Relaxed surfaces of W7Fe12Ga6 (R-3m)

Miller indices refer to the conventional cell with roughly a = 21.0 Å, c = 2.6 Å. A slab's termination, or an adsorbate's site, needn't be the most stable one. Unless it was free, the lattice is the bulk crystal's, which may come from another functional.

A (11-20) slab (12 Fe, 6 Ga and 7 W atoms, net moment 30.7 μB), relaxed in r2SCAN:
25
Lattice="2.6254 0 0 0.8751 12.279 0 0 0 23.4523" pbc="T T F"
Ga 0.575 4.806 7.154
Ga 2.926 7.473 7.154
Fe 0 0 7.444
Fe 1.89 2.615 7.567
Fe 1.61 9.664 7.567
W 0.895 1.296 9.486
W 2.605 10.983 9.486
Fe 2.713 3.816 9.607
Fe 0.787 8.463 9.607
Ga 1.75 6.139 9.685
W 0 0 11.726
W 1.787 2.576 11.726
Fe 0.842 4.957 11.726
Fe 2.658 7.322 11.726
W 1.713 9.703 11.726
Fe 2.713 3.816 13.845
Ga 1.75 6.139 13.767
Fe 0.787 8.463 13.845
W 0.895 1.296 13.966
W 2.605 10.983 13.966
Fe 1.89 2.615 15.885
Fe 1.61 9.664 15.885
Fe 0 0 16.008
Ga 0.575 4.806 16.299
Ga 2.926 7.473 16.299

A (05-51) slab (60 Fe, 30 Ga and 35 W atoms, net moment 148.3 μB), relaxed in r2SCAN:
125
Lattice="13.0353 0 0 -4.3144 12.3006 0 0 0 23.511" pbc="T T F"
Ga 6.069 4.958 7.236
Ga 8.914 4.98 7.209
Ga 2.67 7.368 7.236
Ga 1.749 10.06 7.209
Ga 6.931 2.294 7.336
Ga -0.13 7.3 7.336
W 2.679 -0.001 7.441
W -0.888 2.528 7.441
W 1.797 2.535 7.427
W 8.718 12.297 7.37
W 6.933 9.779 7.52
W 9.565 9.794 7.465
W 6.077 12.267 7.465
Fe 9.531 2.491 7.65
Fe 4.449 2.61 7.569
Fe 3.551 5.008 7.579
Fe 0.99 5.062 7.569
Fe 7.89 7.348 7.649
Fe 10.42 7.4 7.558
Fe -0.804 9.818 7.65
Fe 4.322 9.877 7.649
Fe 3.535 12.282 7.558
Fe 5.283 0.154 7.723
Fe -1.603 5.036 7.723
Fe 5.282 7.451 7.711
W 11.231 1.24 9.548
W 0.888 1.252 9.547
W -2.547 11.008 9.548
W 3.595 1.233 9.578
Fe 8.678 1.186 9.554
Ga 7.828 3.53 9.608
W -0.026 3.801 9.578
W 2.685 3.787 9.562
Fe 5.323 3.786 9.644
Fe 4.363 6.153 9.631
Ga 6.82 6.183 9.603
Ga 9.71 6.16 9.585
Fe 1.81 6.276 9.644
Ga 3.577 8.482 9.603
Fe 8.728 8.533 9.637
Fe -1.753 8.582 9.554
Ga 0.74 8.555 9.608
W 7.795 10.995 9.59
Fe 5.163 11.06 9.637
Ga 2.598 11.202 9.585
Fe 6.164 1.352 9.739
Fe 10.355 3.75 9.674
Fe -0.764 6.264 9.739
Fe 6.139 8.658 9.696
Fe 0.111 11.012 9.674
Ga 7.835 0.246 11.695
Fe 9.543 2.367 11.67
W 3.563 5.025 11.737
Fe 5.227 7.372 11.724
Ga -2.361 7.475 11.695
Fe -0.925 9.789 11.67
Fe 9.571 9.774 11.748
Fe 6.055 12.267 11.748
W 1.763 2.486 11.756
W 4.474 2.483 11.755
W 12.086 2.489 11.756
Fe 7.017 2.605 11.841
Ga 8.726 4.726 11.816
W 0.862 5.044 11.755
Fe 6.191 5.006 11.763
Fe 11.256 4.997 11.756
Fe 0.136 7.484 11.841
Fe 2.675 7.499 11.763
Ga 7.712 7.51 11.756
Ga 1.572 9.798 11.816
Ga 4.534 9.763 11.756
Fe 7.019 9.901 11.787
W -1.652 12.229 11.756
W 8.684 12.248 11.774
Fe 0.99 12.276 11.756
Fe 6.206 1.222 13.837
Fe 10.397 3.62 13.773
Fe -0.901 6.261 13.837
Fe 6.107 8.614 13.815
Fe -0.025 11.009 13.773
W 0.84 1.185 13.949
W 3.551 1.171 13.933
Fe 11.237 1.187 13.867
Ga 8.733 1.442 13.903
W -0.07 3.739 13.933
Ga 9.648 6.071 13.926
Fe 7.083 6.213 13.874
W 4.451 6.278 13.921
Ga -1.529 8.718 13.903
Fe 3.518 8.74 13.874
Ga 8.669 8.791 13.909
Fe -2.599 10.997 13.867
Ga 2.536 11.113 13.926
Ga 5.426 11.09 13.909
Fe 7.883 11.119 13.88
W 2.638 3.72 13.965
W 5.33 3.732 13.963
Fe 7.882 3.786 13.957
W 1.758 6.265 13.963
Fe 0.964 8.691 13.957
Fe 11.278 4.818 15.788
Fe 6.964 9.822 15.8
Fe 0.814 12.237 15.788
Fe 12.112 2.362 15.942
Fe 7.03 2.481 15.861
Fe 7.924 7.395 15.862
Fe 0.015 7.455 15.861
Fe 4.356 9.925 15.862
Fe -1.779 12.211 15.942
Fe 8.695 12.265 15.932
W 6.17 5.005 16.046
Fe 8.711 4.991 15.953
W 2.681 7.479 16.046
W 5.313 7.494 15.991
Fe 1.826 9.872 15.953
W 1.728 2.437 16.084
W 4.413 2.445 16.07
W 0.846 4.973 16.07
W 3.528 4.976 16.141
Ga 9.629 2.678 16.175
Ga -0.66 9.973 16.175
Ga 10.492 0.014 16.275
Ga 10.497 7.213 16.302
Ga -3.46 9.905 16.275
Ga 3.332 12.292 16.302

A (40-41) slab (60 Fe, 30 Ga and 35 W atoms, net moment 152 μB), relaxed in r2SCAN with the first 47 atoms held:
125
Lattice="12.7682 0 0 -4.9445 11.772 0 0 0 26.5615" pbc="T T F"
Fe 0.722 1.086 11.287
Ga 9.748 3.314 11.311
Ga -0.72 10.271 11.311
W 6.423 5.642 11.357
W 2.715 8.107 11.357
Ga 5.805 0.877 11.931
Ga -1.44 5.692 11.931
W 7.894 7.856 11.885
W 4.186 10.32 11.885
Fe 2.063 3.104 11.955
Fe 7.106 2.992 12.192
Fe 0.007 7.71 12.192
Fe 10.609 0.686 12.349
W 3.466 5.215 12.256
Fe -3.476 10.047 12.349
Ga 2.644 0.483 12.761
Ga -0.579 2.625 12.761
Fe 8.573 5.029 12.761
W 4.945 7.44 12.761
Fe 1.317 9.851 12.761
Fe 4.225 2.422 13.174
Fe 0.597 4.833 13.174
Fe 7.728 0.116 13.331
Fe -2.886 7.169 13.331
W 6.423 9.665 13.267
Fe 0.002 0.003 13.568
Ga 9.028 2.231 13.591
W 5.703 4.559 13.637
W 1.995 7.024 13.637
Ga -1.44 9.188 13.591
Fe 1.343 2.021 14.236
Ga 10.609 4.609 14.212
W 7.174 6.773 14.166
W 3.466 9.237 14.166
Ga 0.141 11.566 14.212
Fe 6.386 1.909 14.473
W 2.746 4.132 14.537
Fe -0.713 6.627 14.473
Fe 8.573 8.964 14.63
Fe 4.945 11.375 14.63
Ga 11.47 1.542 15.042
Fe 7.853 3.946 15.042
W 4.225 6.357 15.042
Fe 0.597 8.768 15.042
Ga -3.02 11.172 15.042
Fe 3.505 1.339 15.454
Fe -0.123 3.75 15.454
Fe 3.406 5.125 7.678
W 4.895 7.365 7.759
Ga 2.687 0.208 7.992
Ga -0.849 2.557 7.992
Ga 8.623 4.897 7.986
Ga 1.176 9.847 7.986
Ga 4.05 2.591 8.149
Ga 0.821 4.738 8.149
W 6.396 9.624 8.207
Fe 7.674 0.031 8.469
Fe -2.943 7.087 8.469
Fe 5.681 4.537 8.727
Fe 1.983 6.995 8.727
W 7.817 11.761 8.7
Fe 9.29 2.354 8.904
Fe -1.427 9.477 8.904
W 7.107 6.785 9.014
W 3.504 9.18 9.014
Fe 1.417 2.132 9.052
Fe 10.757 4.497 9.181
Fe -0.019 11.659 9.181
Ga 6.459 2.006 9.304
Ga -0.651 6.732 9.304
W 8.587 8.976 9.533
W 4.95 11.392 9.533
Fe 2.741 4.125 9.772
Fe 7.747 3.965 10.041
W 4.202 6.323 9.958
Fe 0.656 8.678 10.041
Fe 11.311 1.695 10.221
Fe -2.817 11.085 10.221
W 5.685 8.554 10.444
Ga 3.4 1.534 10.522
Ga 0.098 3.729 10.522
Fe 9.255 6.022 10.539
Fe 1.968 10.865 10.539
Fe 4.958 3.484 10.938
Fe 1.292 5.92 10.938
Fe 8.402 1.182 10.979
Fe -2.164 8.204 10.979
W 7.146 10.752 10.958
Fe 9.153 6.106 15.547
Fe 2.085 10.803 15.547
W 5.692 8.564 15.555
Fe 7.126 10.723 15.813
Ga 8.342 1.128 15.927
Ga -2.191 8.128 15.927
W 4.972 3.442 15.963
W 1.248 5.917 15.963
W 6.418 5.667 16.444
W 2.739 8.112 16.444
Fe 0.661 0.995 16.473
Fe 5.495 0.695 16.779
Fe -1.487 5.336 16.779
Fe 7.901 7.927 16.829
Fe 4.249 10.355 16.829
W 2.071 3.116 16.934
Fe 7.101 2.855 17.293
Ga 9.693 3.035 17.297
Fe -0.117 7.652 17.293
Ga -0.955 10.112 17.297
Ga 10.815 0.494 17.448
W 3.5 5.267 17.45
Ga -3.732 10.163 17.448
Fe 2.804 0.469 17.524
Fe -0.654 2.766 17.524
Fe 8.429 5.047 17.677
Fe 1.389 9.726 17.677
W 4.95 7.448 17.895
Fe 6.384 9.605 17.942
Ga 7.497 0.071 18.173
W 4.313 2.509 18.186
W 0.643 4.949 18.186
Ga -2.838 6.939 18.173
W 5.752 4.632 18.636
W 2.043 7.097 18.636
Fe 7.277 6.838 18.897
Fe 3.486 9.357 18.897

A (13-41) slab (60 Fe, 30 Ga and 35 W atoms, net moment 149.3 μB), relaxed in r2SCAN with the first 46 atoms held:
125
Lattice="12.4031 0 0 -5.4606 11.8365 0 0 0 26.3335" pbc="T T F"
Ga 5.686 6.657 11.113
Ga 6.943 4.021 11.219
Fe 3.578 11.255 11.168
Fe 4.771 8.976 11.252
Ga 8.57 6.865 11.538
W 10.474 2.058 11.608
Fe 9.409 4.474 11.59
Fe 7.313 9.064 11.647
W 6.165 11.442 11.661
W -0.407 4.747 12.04
Fe -2.548 9.321 11.958
W 0.741 2.283 12.068
W -3.572 11.655 12.097
Fe -1.43 7.081 12.179
Fe 4.476 0.092 12.547
W 3.411 2.508 12.529
W 2.259 4.96 12.476
Fe 1.111 7.338 12.49
Ga -0.145 9.537 12.599
Ga 6.943 0.545 12.918
Fe 3.653 7.426 12.885
Fe 4.846 5.147 12.969
Ga 2.739 9.745 13.024
Fe 5.878 2.794 13.115
Fe 8.377 2.913 13.357
Ga 6.056 7.799 13.448
Fe 9.409 0.56 13.503
Ga 7.313 5.163 13.554
Fe 5.142 10.118 13.587
W 10.845 3.199 13.943
Fe 9.78 5.615 13.925
Ga -3.463 8.007 13.873
W 11.996 0.747 13.996
Fe 7.683 10.206 13.982
Fe -2.178 10.463 14.293
W 2.259 0.96 14.432
W 1.111 3.424 14.404
W -0.036 5.889 14.375
Fe -1.06 8.222 14.514
W 2.63 6.102 14.811
Fe 1.482 8.479 14.826
Fe 4.846 1.234 14.882
W 3.781 3.65 14.864
Ga 0.225 10.679 14.934
Fe 4.024 8.568 15.22
Ga 7.313 1.686 15.253
W -1.055 2.465 7.43
W -5.39 11.808 7.416
W -4.363 9.456 7.574
Fe -2.052 4.945 7.74
W 1.496 2.685 7.834
Ga -0.916 7.351 7.786
W 2.618 0.244 7.867
Fe 0.434 5.191 8.012
Ga 1.938 7.561 8.145
Fe -1.778 9.752 8.089
Ga 0.761 10.137 8.055
Fe 4.085 2.965 8.417
Fe 2.948 5.249 8.391
Fe 5.111 0.575 8.573
Ga 5.439 5.521 8.574
Ga 6.555 2.932 8.734
Fe 7.669 0.691 8.856
Ga 8.197 5.751 9.011
Fe 4.422 7.897 9.013
Fe 3.202 10.221 8.959
W 10.166 0.897 9.166
W 5.796 10.288 9.248
Fe 9.034 3.317 9.301
Fe 6.952 7.942 9.347
Fe -2.911 8.181 9.62
W 0.373 1.128 9.696
W -0.778 3.579 9.677
W -3.961 10.528 9.743
Fe -1.779 5.974 9.917
W 1.887 3.824 10.137
W 3.029 1.37 10.177
Fe 0.775 6.231 10.235
Ga -0.485 8.407 10.223
Fe -1.367 10.788 10.286
Fe 3.298 6.312 10.612
Ga 2.327 8.583 10.641
Ga 1.079 11.159 10.584
Fe 4.475 4.037 10.676
Fe 5.507 1.662 10.803
Fe 8.031 1.781 11.037
Fe 5.228 6.254 15.289
Fe 6.242 3.92 15.407
Ga 3.073 10.948 15.382
Fe 8.75 4.03 15.676
Fe 9.777 1.666 15.79
Ga 6.471 8.972 15.818
Fe 5.482 11.226 15.825
Ga 7.727 6.383 15.869
Fe -2.227 6.737 16.148
Ga -3.131 9.126 16.232
Fe -4.409 11.303 16.22
W -0.046 1.883 16.346
W -1.169 4.326 16.304
Fe -1.839 11.579 16.554
W 1.501 4.589 16.846
W 0.373 6.974 16.809
Fe -0.708 9.316 16.826
W 2.614 2.18 16.861
Fe 1.84 9.522 17.031
Fe 5.235 2.391 17.091
W 3.027 7.185 17.118
W 4.101 4.777 17.169
Fe 4.371 9.666 17.424
Fe 5.573 7.336 17.476
Ga 0.557 11.765 17.451
Fe 6.581 5.032 17.603
Ga 7.673 2.786 17.749
Ga 8.732 0.191 17.915
Fe 9.147 5.148 17.875
Fe 10.139 2.682 18.047
Fe 11.232 0.388 18.051
Fe -1.937 7.692 18.298
Ga 6.844 9.943 18.336
Fe 1.313 0.449 18.426
W -0.802 5.339 18.546
Ga 7.934 7.344 18.458
Fe 3.783 0.927 18.644
W 0.269 2.95 18.578
Ga -2.695 10.186 18.629

A (24-61) slab (60 Fe, 30 Ga and 35 W atoms, net moment 149.8 μB), relaxed in r2SCAN with the first 50 atoms held:
125
Lattice="12.4031 0 0 -5.0901 13.1864 0 0 0 25.1243" pbc="T T F"
W 2.259 5.781 10.631
Fe 3.653 8.28 10.596
W 0.741 3.074 10.703
W 11.626 0.366 10.776
Fe 5.142 11.054 10.811
W 3.411 3.377 11.117
Fe 4.846 6.052 11.082
Ga 6.056 8.747 11.085
W 1.889 0.654 11.168
Fe 7.683 11.21 11.183
Fe -2.178 11.518 11.445
Ga -3.463 9.027 11.466
Fe 4.476 1.003 11.562
Fe 5.878 3.762 11.642
Ga 7.313 6.171 11.655
Ga 6.943 1.514 11.848
Fe 8.377 3.922 11.86
Fe 9.78 6.682 11.941
Ga 0.225 11.844 12.037
Fe -1.06 9.353 12.058
W -0.036 7.031 12.335
Fe 1.482 9.661 12.32
Fe 9.409 1.632 12.421
W -1.558 4.308 12.386
Ga 3.109 12.124 12.418
W 2.63 7.318 12.727
Fe 4.024 9.817 12.692
W 1.111 4.611 12.799
W -0.407 1.903 12.872
Fe 5.512 12.591 12.907
W 3.781 4.914 13.213
Fe 5.217 7.589 13.178
Ga 6.427 10.284 13.181
W 2.259 2.191 13.264
Fe -4.349 12.747 13.279
Fe -1.807 13.055 13.541
Ga -3.092 10.564 13.562
Fe 4.846 2.54 13.658
Fe 6.249 5.299 13.739
Ga 7.683 7.708 13.751
Ga 7.313 3.051 13.944
Fe 8.748 5.459 13.956
Fe -2.253 8.219 14.037
Ga 5.686 0.195 14.133
Fe -0.689 10.889 14.154
W 0.334 8.568 14.431
Fe 1.852 11.198 14.416
Ga 8.57 0.475 14.514
Fe 9.78 3.169 14.517
W -1.188 5.845 14.482
Ga 6.433 3.027 7.516
Ga 1.222 11.679 7.467
Ga -0.591 8.84 7.749
Fe -1.353 11.386 7.689
Fe 5.065 0.746 7.754
Fe 7.64 0.923 7.935
Fe 8.983 3.585 7.971
Ga 2.293 9.074 8.008
Fe -1.736 6.364 8.073
W 10.169 1.201 8.231
W -0.794 3.917 8.177
Fe 0.763 6.713 8.265
Fe 3.614 11.861 8.395
W 0.358 1.512 8.565
W 1.829 4.219 8.574
Fe 3.295 6.832 8.637
W 6.182 12.06 8.697
Ga 5.776 7.271 8.788
Fe 4.753 9.624 8.81
W 2.964 1.824 9.003
Fe 4.428 4.528 9.009
W -3.607 12.35 9.03
Ga 8.537 7.528 9.178
Fe 7.317 9.797 9.19
Ga 6.914 4.745 9.422
Fe -2.54 10.038 9.37
Fe 5.498 2.193 9.644
Fe -1.027 12.683 9.609
Fe 8.018 2.444 9.852
Fe 9.372 5.201 9.899
Ga -0.11 10.311 9.922
Ga 1.445 13.031 9.855
Fe -1.439 7.852 10.025
W -0.414 5.483 10.24
Fe 9.045 0.129 10.344
W 10.509 2.765 10.254
Fe 1.13 8.153 10.283
Ga 2.691 10.518 10.292
W 2.984 8.878 14.845
Fe 4.441 11.33 14.802
Fe 10.962 0.906 14.942
W 1.472 6.17 14.927
W -0.04 3.451 14.964
Fe 1.088 1.065 15.288
Fe 5.606 9.074 15.288
Ga 6.933 11.849 15.346
W 2.633 3.742 15.374
W 4.107 6.463 15.381
Fe 3.632 1.336 15.555
Fe 5.239 4.045 15.695
Ga -2.786 12.014 15.739
Fe 6.568 6.778 15.807
Fe 9.159 6.933 15.945
Fe -1.822 9.677 15.99
Ga 7.708 4.569 16.189
Ga 8.035 9.19 16.207
Fe -0.357 12.344 16.215
Ga 6.045 1.706 16.433
Fe 2.184 12.632 16.383
Fe 10.179 4.637 16.525
W 0.739 10.048 16.528
W -0.771 7.391 16.561
Ga 8.768 1.965 16.823
Fe 4.8 12.781 16.783
Fe 11.225 2.428 16.919
W 3.33 10.363 16.903
W 0.365 5.023 17.03
W 1.864 7.711 17.055
Fe 5.846 10.606 17.184
Fe 1.346 2.586 17.326
W 4.385 8.092 17.335
W 2.952 5.307 17.415
Ga 12.281 0.265 17.528
Fe 3.863 2.79 17.484
Ga 2.621 0.49 17.712

A (24-61) slab (60 Fe, 30 Ga and 35 W atoms, net moment 149.8 μB), relaxed in r2SCAN with the first 47 atoms held:
125
Lattice="12.4031 0 0 -5.0901 13.1864 0 0 0 25.4123" pbc="T T F"
Fe 10.973 0.941 10.718
W 4.152 6.451 11.024
Fe 5.587 9.126 10.989
Ga 6.797 11.821 10.991
Fe 1.111 1.098 11.09
W 2.63 3.727 11.074
Fe 3.653 1.406 11.351
Ga -2.722 12.101 11.373
Fe 5.217 4.076 11.469
Fe 6.619 6.836 11.549
Ga 8.054 9.245 11.562
Ga 7.683 4.587 11.754
Fe 9.118 6.996 11.767
Fe -1.882 9.756 11.848
Ga 6.056 1.732 11.943
Fe -0.319 12.426 11.965
W 0.705 10.105 12.242
Fe 2.223 12.735 12.226
Ga 8.94 2.011 12.325
Fe 10.15 4.706 12.327
W -0.817 7.382 12.293
W 3.371 10.392 12.633
Fe 4.765 12.891 12.599
W 1.852 7.685 12.706
Fe 11.343 2.478 12.814
W 0.334 4.977 12.779
Ga 12.258 0.172 13.088
W 4.522 7.988 13.12
Fe 5.958 10.663 13.085
Fe 1.482 2.635 13.186
W 3 5.264 13.17
Fe 4.024 2.943 13.447
Ga 2.739 0.451 13.469
Fe 5.587 5.613 13.565
Fe 6.99 8.373 13.645
Ga -3.979 10.782 13.658
Ga 8.054 6.124 13.85
Fe -2.914 8.533 13.863
Fe -1.512 11.293 13.944
Ga 6.427 3.269 14.039
Fe 5.142 0.777 14.061
Fe 7.683 1.085 14.322
W 1.075 11.642 14.338
Ga 9.311 3.548 14.421
Fe -1.882 6.243 14.423
W -0.447 8.918 14.389
Fe 10.225 1.242 14.695
Ga 7.076 6.281 7.504
Fe 8.474 4.256 7.837
Ga 0.33 11.771 7.802
Fe 9.707 6.711 7.883
Fe -0.952 9.439 7.979
Ga 3.093 11.986 7.985
W -1.453 4.304 8.14
W -0.033 6.984 8.081
Fe 1.589 9.673 8.17
Fe 9.466 1.818 8.278
W 1.143 4.586 8.45
W 2.618 7.274 8.471
W -0.385 1.941 8.587
Fe 4.161 9.809 8.579
Ga 6.582 10.467 8.663
Fe 5.456 12.742 8.719
W 3.731 4.902 8.921
Fe 5.217 7.52 8.931
W 2.185 2.233 8.964
Ga -3.095 10.604 9.061
Fe -4.331 12.858 9.109
Ga 7.19 2.729 9.305
Fe -1.791 13.135 9.283
Ga 7.667 7.93 9.363
Fe 4.711 2.582 9.513
Fe 6.249 5.135 9.514
Ga 5.738 0.26 9.764
Fe 8.767 5.587 9.785
Fe -2.274 8.278 9.807
Fe -0.69 10.93 9.934
W 0.345 8.55 10.144
Ga 8.485 0.436 10.153
Fe 9.752 3.231 10.229
W -1.14 5.846 10.161
Fe 1.877 11.22 10.215
W 3.017 8.838 10.538
Fe 4.403 11.382 10.547
W -0.027 3.425 10.641
W 1.504 6.13 10.574
W 2.201 9.239 14.838
W 3.732 11.945 14.771
Fe -0.698 3.988 14.865
W 0.688 6.531 14.874
Fe 1.828 4.149 15.198
Fe 6.356 12.138 15.184
Ga 0.31 1.747 15.26
W 3.36 6.82 15.268
W 4.844 9.523 15.252
Fe 4.395 4.439 15.478
Ga 3.057 1.923 15.648
Fe 5.979 7.091 15.606
Fe 7.341 9.782 15.627
Fe -2.544 10.234 15.898
Fe -1.006 12.787 15.9
Ga 8.441 7.439 16.049
Fe 5.495 2.235 16.129
Ga -3.485 12.64 16.108
Fe 8.036 2.511 16.303
Ga 6.8 4.765 16.351
W 1.52 13.136 16.449
Fe -1.512 7.85 16.482
W -0.026 10.467 16.491
Fe 10.652 2.627 16.694
Ga 9.526 4.902 16.75
W 9.18 0.242 16.825
Fe -0.456 5.56 16.833
W 1.087 8.096 16.941
W 2.562 10.783 16.962
Fe 11.733 0.365 17.134
Fe 2.116 5.697 17.242
W 3.738 8.385 17.331
W 5.158 11.066 17.272
Ga 0.612 3.384 17.427
Fe 4.657 5.931 17.433
Fe 6.401 8.658 17.53
Ga 3.375 3.599 17.61
Fe 7.634 11.113 17.576
Ga -3.371 9.089 17.908

A (32-51) slab (60 Fe, 30 Ga and 35 W atoms, net moment 150.8 μB), relaxed in r2SCAN:
125
Lattice="12.3101 0 0 5.6885 12.4877 0 0 0 25.4871" pbc="T T F"
Ga 2.802 4.456 7.311
W 15.595 11.867 7.465
Fe 3.735 2.094 7.625
Fe 3.475 7.051 7.699
W 10.975 2.303 7.815
Fe 9.748 4.688 7.801
Ga 10.606 7.241 7.83
Fe 9.506 9.684 7.775
W 4.562 9.693 7.904
Ga 12.023 10.202 8
W 12.282 0.015 8.171
Ga 6.138 2.183 8.201
Fe 10.522 12.299 8.189
Fe 12.181 5.237 8.372
Fe 5.879 7.566 8.527
W 13.412 2.829 8.615
Ga 7.325 5.415 8.555
Ga 13.326 7.832 8.611
W 6.989 10.234 8.699
Fe 7.381 0.097 8.756
W 2.451 0.517 9.111
Fe 8.292 8.029 9.12
Fe 8.326 3.093 9.191
Fe 14.284 10.447 9.182
Fe 14.466 5.709 9.275
W 9.671 0.799 9.532
Ga 4.591 5.76 9.604
Fe 3.553 3.365 9.686
Fe 15.67 8.298 9.741
Fe 9.404 10.808 9.834
Fe 9.543 5.956 9.859
W 10.774 3.675 10.01
Ga 10.522 8.536 10.14
W 16.675 10.974 10.073
Fe 4.758 1.166 10.219
W 12.133 1.363 10.454
Ga 5.971 3.606 10.452
Fe 11.951 6.503 10.546
Ga 11.712 11.46 10.532
Fe 5.748 8.812 10.584
Fe 7.191 1.483 10.883
W 13.269 4.235 10.902
Ga 7.145 6.694 10.913
W 6.842 11.555 10.939
Ga 13.195 9.127 11.067
Fe 8.069 9.341 11.316
W 2.297 1.937 11.383
Fe 8.177 4.432 11.422
Fe 14.284 6.933 11.407
Fe 14.073 11.784 11.43
W 9.448 2.168 11.841
Fe 3.375 4.809 11.826
Fe 15.484 9.673 11.935
Fe 9.236 12.183 11.926
Fe 9.358 7.286 11.997
Ga 4.312 7.382 12.069
W 10.6 5.047 12.29
Ga 10.282 9.897 12.35
W 16.474 12.379 12.321
Fe 4.574 2.615 12.365
Ga 5.815 0.48 12.743
W 11.937 2.746 12.744
Ga 5.748 5.012 12.744
Fe 11.727 7.827 12.722
Fe 5.525 10.153 12.765
Fe 6.99 2.877 13.122
Ga 6.97 8.082 13.138
W 0.963 0.445 13.197
W 13.088 5.6 13.166
Ga 12.94 10.597 13.418
Fe 7.894 10.694 13.49
W 2.116 3.323 13.646
Fe 8.016 5.797 13.561
Fe 14.078 8.306 13.552
Fe 8.189 0.683 13.661
Fe 3.386 1.059 14.065
W 9.266 3.555 14.104
Fe 3.179 6.195 14.057
Fe 15.279 11.047 14.08
Fe 9.183 8.639 14.171
Ga 4.057 8.852 14.42
W 10.41 6.424 14.548
W 10.605 1.257 14.585
Fe 4.373 4.009 14.604
Ga 10.107 11.285 14.574
Fe 11.504 9.167 14.903
Fe 5.301 11.476 14.941
Ga 5.593 1.886 15.035
W 11.741 4.129 15.033
Ga 5.54 6.52 14.955
Fe 6.805 4.325 15.268
Ga 6.73 9.443 15.347
W 12.888 7.005 15.414
W 13.1 1.817 15.477
Fe 7.709 12.023 15.628
Fe 7.848 7.171 15.653
Fe 13.892 9.682 15.746
Fe 8.01 2.127 15.801
Ga 12.661 12.219 15.883
W 14.203 4.693 15.955
Fe 15.096 12.271 16.212
Fe 3.238 2.399 16.296
Fe 15.278 7.532 16.305
W 9.113 4.974 16.376
Fe 8.96 9.95 16.367
Fe 4.183 5.395 16.732
W 10.263 7.745 16.788
Ga 4.239 0.076 16.932
W 10.461 2.663 16.872
Ga 16.236 10.147 16.876
Fe 11.373 10.414 16.96
Fe 11.693 0.254 17.115
Ga 5.426 3.308 17.286
W 11.592 5.476 17.316
Fe 6.73 5.681 17.298
Ga 5.229 7.777 17.488
W 12.69 8.287 17.583
Fe 1.815 0.804 17.686
W 12.898 3.188 17.672
Fe 7.746 8.296 17.712
Ga 6.646 10.739 17.657
Fe 13.777 10.929 17.788
Fe 7.828 3.398 17.862
W 13.967 6.112 18.022
Ga 8.761 1.035 18.176

A (21-31) slab (60 Fe, 30 Ga and 35 W atoms, net moment 149.5 μB), relaxed in r2SCAN with the first 45 atoms held:
125
Lattice="12.3101 0 0 5.8751 11.3363 0 0 0 26.6924" pbc="T T F"
Fe 3.203 0.772 11.446
W 1.941 3.091 11.439
W 12.909 5.444 11.383
Fe 11.564 7.716 11.387
Ga 10.111 9.793 11.445
W 9.062 3.261 11.897
Fe 7.801 5.58 11.89
Ga 6.768 7.895 11.891
Fe 5.315 9.972 11.949
W 10.405 0.908 11.953
Ga 5.502 1.361 12.338
Fe 13.965 7.947 12.283
Fe 3.016 5.766 12.393
Ga 12.83 10.164 12.449
Fe 4.216 3.493 12.525
Fe 7.717 10.379 12.78
W 12.909 1.267 12.926
W 11.564 3.63 12.896
W 10.219 5.992 12.866
Fe 8.976 8.216 13.012
Fe 6.601 3.767 13.268
Ga 16.172 8.432 13.343
Fe 7.801 1.494 13.399
Ga 5.315 5.898 13.454
Fe 15.037 10.649 13.509
W 12.722 6.352 13.84
Fe 11.377 8.623 13.843
Fe 3.016 1.68 13.903
W 14.065 3.999 13.895
Ga 9.924 10.7 13.901
Fe 7.614 6.487 14.346
Ga 6.581 8.803 14.348
W 10.219 1.815 14.409
W 8.876 4.168 14.354
Fe 17.439 10.88 14.406
Fe 13.778 8.854 14.74
Ga 5.315 2.269 14.795
Fe 15.14 6.673 14.85
Ga 12.643 11.071 14.906
Fe 4.029 4.4 14.981
Fe 7.53 11.287 15.237
W 10.032 6.9 15.323
W 12.722 2.175 15.383
W 11.377 4.537 15.353
Fe 8.789 9.124 15.469
Ga 11.721 11.115 7.419
Ga 13.141 8.789 7.48
Fe 14.187 6.442 7.704
Fe 4.462 1.869 7.84
Fe 3.297 4.214 7.752
W 11.917 1.863 7.993
W 10.617 4.177 7.999
W 6.762 10.931 8.071
Ga 4.334 6.658 8.243
Fe 8.094 8.806 8.239
Ga 5.731 4.204 8.35
Fe 9.389 6.513 8.358
Fe 6.928 1.998 8.581
Ga 10.528 8.903 8.645
Fe 14.04 11.136 8.648
Fe 15.398 8.89 8.723
W 2.082 2.176 8.904
W 13.06 4.504 8.878
Fe 11.909 6.845 8.955
Fe 9.211 11.135 8.957
Ga 6.922 6.835 9.172
W 9.305 2.341 9.363
Fe 5.565 9.072 9.439
W 16.499 11.33 9.418
Fe 7.991 4.58 9.465
Ga 5.594 0.393 9.964
Fe 3.163 4.92 10.031
Fe 14.185 7.097 9.977
Ga 13.004 9.289 10.038
Fe 4.386 2.661 10.095
W 0.773 0.377 10.436
W 11.752 2.706 10.405
W 10.418 5.062 10.361
Fe 7.874 9.539 10.442
Fe 9.172 7.378 10.595
Fe 6.791 2.871 10.855
Ga 4.149 7.501 10.854
Fe 7.984 0.607 10.962
Ga 5.515 5.002 10.957
Fe 15.257 9.739 11.061
Fe 6.42 4.651 15.731
Ga 15.989 9.342 15.845
Fe 8.986 0.204 15.883
Fe 7.616 2.343 15.86
Ga 5.137 6.873 15.923
Fe 11.144 9.486 16.197
Ga 3.901 0.276 16.346
Fe 2.851 2.595 16.301
W 12.526 7.287 16.343
W 13.846 4.936 16.377
Fe 7.465 7.381 16.678
Fe 11.36 0.412 16.757
W 8.704 5.065 16.84
Ga 6.33 9.659 16.77
W 10.04 2.734 16.879
Fe 13.424 9.913 17.265
Fe 3.799 5.417 17.389
Fe 14.895 7.64 17.353
Ga 5.082 3.311 17.536
Fe 1.415 0.878 17.67
Fe 8.561 9.966 17.848
W 12.511 3.128 17.916
W 11.202 5.433 17.936
W 9.879 7.717 17.867
Fe 6.279 5.637 18.055
Ga 6.361 0.984 18.159
Fe 8.8 1.029 18.188
Fe 7.503 3.257 18.206
Ga 15.751 10.119 18.444
Fe 10.945 10.244 18.434
Fe 2.661 3.481 18.55
Ga 4.788 7.67 18.608
W 13.674 5.809 18.732
W 12.352 8.06 18.713
Ga 3.684 1.108 18.837
Fe 7.275 8.114 18.925
Fe 11.133 1.202 19.018
W 9.827 3.591 19.231
W 8.552 5.857 19.204
Ga 6.162 10.448 19.257
